Relaxed structures from a DFT study of an adlayer of acac on Ni-terminated δ-Ni2Si(100) (axes b < a < c)

They can include metastable forms and reference structures, such as a clean host or a free molecule. Learned potentials proposed many of the starting structures, and made any amorphous part.

A slab (C35H49Ni72O14Si36), relaxed in rev-vdW-DF2 with the first 48 atoms held:
206
Lattice="13.1821 0 0 -5.6624 11.904 0 0 0 27.5" pbc="T T F"
Ni -0.02 1.707 6
Ni 10.021 3.691 6
Ni 6.881 5.675 6
Ni 3.74 7.659 6
Ni 0.599 9.643 6
Ni -2.542 11.627 6
Ni 4.464 1.849 6.646
Ni 1.323 3.833 6.646
Ni -1.818 5.817 6.646
Ni 8.223 7.801 6.646
Ni 5.083 9.785 6.646
Ni 1.942 11.769 6.646
Si 8.826 1.8 6.872
Si 5.686 3.784 6.872
Si 2.545 5.768 6.872
Si -0.596 7.752 6.872
Si -3.737 9.736 6.872
Si 6.305 11.72 6.872
Si 2.235 1.8 7.232
Si -0.905 3.784 7.232
Si 9.136 5.768 7.232
Si 5.995 7.752 7.232
Si 2.854 9.736 7.232
Si -0.286 11.72 7.232
Ni 11.055 1.849 7.459
Ni 7.914 3.833 7.459
Ni 4.773 5.817 7.459
Ni 1.632 7.801 7.459
Ni -1.508 9.785 7.459
Ni -4.649 11.769 7.459
Ni 6.571 1.707 8.104
Ni 3.43 3.691 8.104
Ni 0.289 5.675 8.104
Ni -2.851 7.659 8.104
Ni 7.19 9.643 8.104
Ni 4.049 11.627 8.104
Ni 3.47 0.277 8.508
Ni 0.33 2.261 8.508
Ni 10.371 4.245 8.508
Ni 7.23 6.229 8.508
Ni 4.09 8.213 8.508
Ni 0.949 10.197 8.508
Ni 12.169 0.135 9.154
Ni 9.028 2.119 9.154
Ni 5.887 4.103 9.154
Ni 2.747 6.087 9.154
Ni -0.394 8.071 9.154
Ni -3.535 10.055 9.154
Si 7.787 0.16 9.298
Si 8.421 8.12 9.293
Si 1.532 4.147 9.358
Si -1.6 6.159 9.441
Si 5.269 10.107 9.368
Si 4.675 2.145 9.453
Si 1.177 0.163 9.749
Si 8.12 4.134 9.733
Si 11.237 2.157 9.76
Si 4.95 6.105 9.768
Si 1.794 8.071 9.789
Si -1.32 10.064 9.771
Ni 2.443 2.095 9.931
Ni -0.708 4.085 9.886
Ni 9.348 6.095 9.883
Ni 6.178 8.06 9.888
Ni 3.034 10.02 9.927
Ni 5.552 0.069 9.953
Ni 6.868 2.149 10.544
Ni 10.034 0.24 10.571
Ni 3.746 4.183 10.576
Ni 0.591 6.135 10.613
Ni -2.562 8.211 10.624
Ni 7.482 10.152 10.586
Ni 0.076 1.821 10.958
Ni 6.972 5.821 10.96
Ni 3.782 7.715 11.024
Ni 0.692 9.753 11.037
Ni -2.598 11.713 10.991
Ni 10.162 3.917 11.054
Ni 8.268 7.814 11.535
Ni 1.314 3.795 11.614
Ni 5.012 9.734 11.647
Ni 1.993 11.78 11.555
Ni 4.519 1.577 11.748
Ni -1.857 6.07 11.746
Si 8.83 1.814 12.004
Si 5.618 3.618 12.011
Ni 7.878 3.843 12.033
Si -3.768 9.794 12.032
Si 6.194 11.627 12.038
Ni 11.074 1.845 12.101
Si 2.526 5.707 12.095
Ni 4.807 5.739 12.148
Ni 1.529 7.739 12.135
Ni -1.466 9.892 12.11
Si -0.877 4.011 12.212
Si 9.086 5.752 12.233
Si 6.095 7.806 12.233
Ni -4.746 11.802 12.199
Si 2.879 9.808 12.35
Si 2.296 1.814 12.355
Si 0.085 11.509 12.705
Si -0.668 7.872 12.766
Ni 3.464 3.665 12.929
Ni 6.711 1.789 13.004
Ni 7.206 9.658 12.966
Ni 4.019 11.755 13.05
Ni 0.309 5.707 13.061
Ni -3.046 7.993 13.198
O -1.359 3 13.621
O 5.854 6.811 13.684
O 2.078 8.926 13.704
O 1.85 1.056 13.945
O 9.126 6.153 13.961
H 12.787 0.611 14.188
O 0.748 11.066 14.344
H 6.671 4.5 14.433
H 10.174 3.737 14.455
O -0.67 8.372 14.508
H 3.837 6.893 14.605
H 11.142 0.775 14.746
H 4.416 8.581 14.692
O 9.123 0.638 14.834
C -0.895 2.553 14.789
H 8.467 3.65 14.788
O 3.159 3.829 14.787
C 2.333 8.294 14.839
O 6.755 9.621 14.836
H -1.775 10.724 14.847
H 4.281 0.551 14.895
O 6.318 2.006 14.876
C 6.286 6.529 14.909
C 12.168 1.109 14.955
O -0.064 5.545 14.967
C 9.366 5.56 15.121
C 3.702 7.863 15.112
C 9.409 4.089 15.154
C 6.204 5.09 15.239
O -3.483 8.488 15.195
C 1.899 1.001 15.265
H 5.15 4.765 15.252
C -1.268 11.505 15.443
H -3.534 10.773 15.459
C 0.162 11.155 15.51
H -5.167 11.28 15.505
C -0.029 8.234 15.626
C 1.335 8.015 15.746
C -0.469 3.341 15.823
C 6.571 8.878 15.841
C -4.17 11.582 15.833
C 2.74 3.35 15.876
C -0.251 4.736 15.921
C 6.603 7.453 15.871
H 12.472 0.802 15.952
C 9.047 1.021 16.043
C 2.252 2.032 16.116
C 6.701 2.008 16.093
H 9.615 3.718 16.163
H 6.685 4.868 16.198
C 9.499 6.347 16.238
H 3.864 7.733 16.187
C -3.681 7.776 16.215
H -1.723 11.593 16.434
O 2.984 10.216 16.502
C 7.957 1.696 16.617
H 4.653 2.261 16.693
H 1.692 7.716 16.731
H 5.101 11.81 16.748
H -0.318 2.793 16.753
H 2.375 5.255 16.768
H -1.501 9.202 16.804
C 0.719 10.937 16.762
H 6.726 7.017 16.863
H -1.515 7.436 16.904
C -0.863 8.314 16.858
H -4.132 11.601 16.932
C 10.158 0.755 17.05
C 5.649 2.353 17.132
C 2.844 4.303 17.051
C 6.187 9.553 17.133
H 5.114 9.813 17.056
H 10.797 1.649 17.15
H 2.121 1.794 17.174
H 9.528 5.847 17.208
C 2.019 10.545 17.213
H 3.903 4.518 17.254
C -0.268 5.254 17.346
H 6.759 10.476 17.293
H 5.785 3.381 17.503
H 0.373 6.129 17.476
H -3.834 9.533 17.48
H -1.3 5.534 17.61
C -3.875 8.444 17.566
H 0.008 11.112 17.573
H 8.038 1.854 17.695
H -0.247 8.365 17.764
H 9.727 0.55 18.039
H 5.726 1.68 17.999
H 2.381 3.914 17.967
H 0.042 4.468 18.046
H 8.343 8.15 18
H 6.304 8.891 18.001
H -3.1 8.108 18.271
C 2.172 10.479 18.734
H 3.222 10.294 18.995
H 1.56 9.653 19.137
H 1.825 11.404 19.22
